Relaxed surfaces of Zr5Ge3 (P63/mcm)

Miller indices refer to the conventional cell with roughly a = 8.1 Å, c = 5.6 Å. A slab's termination, or an adsorbate's site, needn't be the most stable one. Unless it was free, the lattice is the bulk crystal's, which may come from another functional.

A (10-10) slab with O added as an adsorbate (Ge12OZr20), relaxed in r2SCAN with the first 22 atoms held:
33
Lattice="5.6174 0 0 0 8.0809 0 0 0 27.2161" pbc="T T F"
Zr 4.213 2.169 6.325
Ge 1.404 3.124 6.255
Ge 4.213 4.957 6.255
Zr 1.404 5.912 6.325
Zr 1.404 1.026 7.988
Zr 4.213 7.055 7.988
Zr 0 4.04 8.59
Zr 2.809 4.04 8.59
Ge 4.213 1.555 8.946
Ge 1.404 6.525 8.946
Ge 1.404 2.475 10.537
Ge 4.213 5.606 10.537
Zr 0 0 10.916
Zr 2.809 0 10.916
Zr 4.213 3.012 11.468
Zr 1.404 5.068 11.468
Ge 4.213 0.909 13.248
Zr 1.404 1.985 13.248
Zr 4.213 6.096 13.248
Ge 1.404 7.172 13.248
Zr 4.213 3.012 15.029
Zr 1.404 5.068 15.029
Zr 0.001 0.012 15.601
Zr 2.808 0.012 15.6
Ge 1.405 2.503 15.926
Ge 4.213 5.59 15.899
Ge 1.404 6.545 17.6
Ge 4.213 1.576 17.778
Zr 2.836 4.074 17.933
Zr 5.591 4.074 17.933
Zr 1.405 1.125 18.277
Zr 4.213 6.883 18.335
O 4.213 5.041 19.233

A (10-10) slab with O added as an adsorbate (Ge12OZr20), relaxed in r2SCAN with the first 22 atoms held:
33
Lattice="5.6174 0 0 0 8.0809 0 0 0 27.2161" pbc="T T F"
Zr 1.404 1.156 6.453
Zr 4.213 6.925 6.453
Ge 4.213 1.556 6.79
Ge 1.404 6.525 6.79
Zr 0 4.04 6.885
Zr 2.809 4.04 6.885
Ge 1.404 2.497 8.832
Ge 4.213 5.583 8.832
Zr 0 0 9.082
Zr 2.809 0 9.082
Zr 4.213 3.012 9.687
Zr 1.404 5.068 9.687
Ge 4.213 0.909 11.468
Zr 1.404 1.985 11.468
Zr 4.213 6.096 11.468
Ge 1.404 7.172 11.468
Zr 4.213 3.012 13.248
Zr 1.404 5.068 13.248
Zr 0 0 13.801
Zr 2.809 0 13.801
Ge 1.404 2.475 14.18
Ge 4.213 5.606 14.18
Ge 4.229 1.586 15.703
Ge 1.392 6.494 15.703
Zr 0.002 4.04 16.113
Zr 2.81 4.04 16.155
Zr 1.389 1.008 16.81
Zr 4.233 7.071 16.809
O 2.812 8.08 18.173
Zr 4.078 1.896 18.351
Zr 1.545 6.181 18.351
Ge 1.332 3.256 18.479
Ge 4.292 4.823 18.478
